Relaxed surfaces of Ru2VGe (Fm-3m)

Miller indices refer to the conventional cell with roughly a = 6.0 Å. A slab's termination, or an adsorbate's site, needn't be the most stable one. Unless it was free, the lattice is the bulk crystal's, which may come from another functional.

A (110) slab (5 Ge, 10 Ru and 5 V atoms, net moment 1.9 μB), relaxed in r2SCAN:
20
Lattice="4.2304 0 0 0 5.9827 0 0 0 23.0208" pbc="T T F"
Ge 0 2.991 7.08
V 0 0 7.318
Ru 2.115 1.523 7.428
Ru 2.115 4.46 7.428
V 2.115 2.991 9.287
Ge 2.115 0 9.406
Ru 0 1.499 9.43
Ru 0 4.484 9.43
V 0 0 11.51
Ru 2.115 1.487 11.51
Ge 0 2.991 11.51
Ru 2.115 4.496 11.51
Ge 2.115 0 13.615
Ru 0 1.499 13.59
Ru 0 4.484 13.59
V 2.115 2.991 13.734
Ru 2.115 1.523 15.593
Ru 2.115 4.46 15.593
V 0 0 15.703
Ge 0 2.991 15.941

A (110) slab with C added as an adsorbate (1 C, 10 Ge, 20 Ru and 10 V atoms, net moment 3.2 μB), relaxed in r2SCAN with the first 24 atoms held:
41
Lattice="4.2304 5.9827 0 -4.2304 5.9827 0 0 0 23.0208" pbc="T T F"
Ge 0 2.991 5.83
Ge 0 8.974 5.83
V 0 0 6.068
V 0 5.983 6.068
Ru -2.115 4.46 6.178
Ru 2.115 4.46 6.178
Ru -2.115 7.506 6.178
Ru 2.115 7.506 6.178
V -2.115 2.991 8.037
V 2.115 2.991 8.037
Ru 0 1.499 8.18
Ru 0 4.484 8.18
Ge -2.115 5.983 8.156
Ge 2.115 5.983 8.156
Ru 0 7.482 8.18
Ru 0 10.467 8.18
V 0 0 10.26
Ge 0 2.991 10.26
Ru -2.115 4.496 10.26
Ru 2.115 4.496 10.26
V 0 5.983 10.26
Ru -2.115 7.469 10.26
Ru 2.115 7.469 10.26
Ge 0 8.974 10.26
Ru 0 4.476 12.338
Ru 0 7.504 12.326
Ru 0 10.474 12.314
Ru 0 1.5 12.375
Ge -2.092 5.992 12.374
Ge 2.092 5.992 12.374
V -2.117 2.993 12.454
V -2.113 8.975 12.454
Ru -2.174 4.476 14.341
Ru 2.174 4.476 14.341
Ru -2.179 7.57 14.335
Ru 2.179 7.57 14.335
V 0 6.13 14.525
V 0 11.648 14.533
C 0 1.551 14.732
Ge 0 8.911 14.662
Ge 0 3.519 14.938

A (110) slab with C added as an adsorbate (1 C, 10 Ge, 20 Ru and 10 V atoms, net moment 2 μB), relaxed in r2SCAN with the first 24 atoms held:
41
Lattice="4.2304 5.9827 0 -4.2304 5.9827 0 0 0 23.0208" pbc="T T F"
Ge 0 2.991 5.83
Ge 0 8.974 5.83
V 0 0 6.068
V 0 5.983 6.068
Ru -2.115 4.46 6.178
Ru 2.115 4.46 6.178
Ru -2.115 7.506 6.178
Ru 2.115 7.506 6.178
V -2.115 2.991 8.037
V 2.115 2.991 8.037
Ru 0 1.499 8.18
Ru 0 4.484 8.18
Ge -2.115 5.983 8.156
Ge 2.115 5.983 8.156
Ru 0 7.482 8.18
Ru 0 10.467 8.18
V 0 0 10.26
Ge 0 2.991 10.26
Ru -2.115 4.496 10.26
Ru 2.115 4.496 10.26
V 0 5.983 10.26
Ru -2.115 7.469 10.26
Ru 2.115 7.469 10.26
Ge 0 8.974 10.26
Ru 0.045 1.505 12.339
Ru -0.046 4.478 12.34
Ge -2.115 5.983 12.321
Ru -0.046 7.487 12.34
Ru 0.045 10.461 12.339
V 2.117 3.103 12.409
Ge 2.117 5.983 12.413
V 2.117 8.863 12.409
Ru 2.112 4.4 14.341
Ru 2.112 7.565 14.341
Ru -2.118 4.519 14.377
Ru -2.118 7.446 14.377
Ge -0.003 2.991 14.606
V -4.222 5.983 14.643
V -0.014 5.983 14.644
Ge -0.003 8.974 14.606
C -2.124 5.983 15.585

A (110) slab with O added as an adsorbate (10 Ge, 1 O, 20 Ru and 10 V atoms, net moment 3 μB), relaxed in r2SCAN with the first 24 atoms held:
41
Lattice="4.2304 5.9827 0 -4.2304 5.9827 0 0 0 23.0208" pbc="T T F"
Ge 0 2.991 5.83
Ge 0 8.974 5.83
V 0 0 6.068
V 0 5.983 6.068
Ru -2.115 4.46 6.178
Ru 2.115 4.46 6.178
Ru -2.115 7.506 6.178
Ru 2.115 7.506 6.178
V -2.115 2.991 8.037
V 2.115 2.991 8.037
Ru 0 1.499 8.18
Ru 0 4.484 8.18
Ge -2.115 5.983 8.156
Ge 2.115 5.983 8.156
Ru 0 7.482 8.18
Ru 0 10.467 8.18
V 0 0 10.26
Ge 0 2.991 10.26
Ru -2.115 4.496 10.26
Ru 2.115 4.496 10.26
V 0 5.983 10.26
Ru -2.115 7.469 10.26
Ru 2.115 7.469 10.26
Ge 0 8.974 10.26
Ru 0 1.528 12.311
Ru 0 4.501 12.342
Ru 0 7.464 12.342
Ru 0 10.438 12.311
Ge -2.159 5.983 12.363
Ge 2.159 5.983 12.363
V -2.115 2.991 12.474
V 2.115 2.991 12.474
Ru -2.134 4.468 14.334
Ru 2.134 4.468 14.334
Ru -2.134 7.497 14.334
Ru 2.134 7.497 14.334
V 0 5.983 14.433
Ge 0 3.027 14.618
Ge 0 8.938 14.618
V 0 0 14.804
O 0 0 16.395

A (110) slab with O added as an adsorbate (10 Ge, 1 O, 20 Ru and 10 V atoms, net moment 2.8 μB), relaxed in r2SCAN with the first 24 atoms held:
41
Lattice="4.2304 5.9827 0 -4.2304 5.9827 0 0 0 23.0208" pbc="T T F"
Ge 0 2.991 5.83
Ge 0 8.974 5.83
V 0 0 6.068
V 0 5.983 6.068
Ru -2.115 4.46 6.178
Ru 2.115 4.46 6.178
Ru -2.115 7.506 6.178
Ru 2.115 7.506 6.178
V -2.115 2.991 8.037
V 2.115 2.991 8.037
Ru 0 1.499 8.18
Ru 0 4.484 8.18
Ge -2.115 5.983 8.156
Ge 2.115 5.983 8.156
Ru 0 7.482 8.18
Ru 0 10.467 8.18
V 0 0 10.26
Ge 0 2.991 10.26
Ru -2.115 4.496 10.26
Ru 2.115 4.496 10.26
V 0 5.983 10.26
Ru -2.115 7.469 10.26
Ru 2.115 7.469 10.26
Ge 0 8.974 10.26
Ru -0.023 4.485 12.346
Ge -2.123 5.983 12.306
Ru -0.022 7.48 12.345
Ru 0.006 1.5 12.35
Ge 2.115 5.982 12.362
Ru 0.007 10.466 12.351
V 2.118 3.009 12.488
V 2.118 8.956 12.486
Ru 2.13 4.44 14.346
Ru -2.103 4.583 14.327
Ru -2.103 7.391 14.326
Ru 2.129 7.534 14.345
V 0.058 5.985 14.48
V 4.154 5.984 14.54
Ge -0.028 3.058 14.633
Ge -0.027 8.913 14.633
O -3.114 5.985 15.776
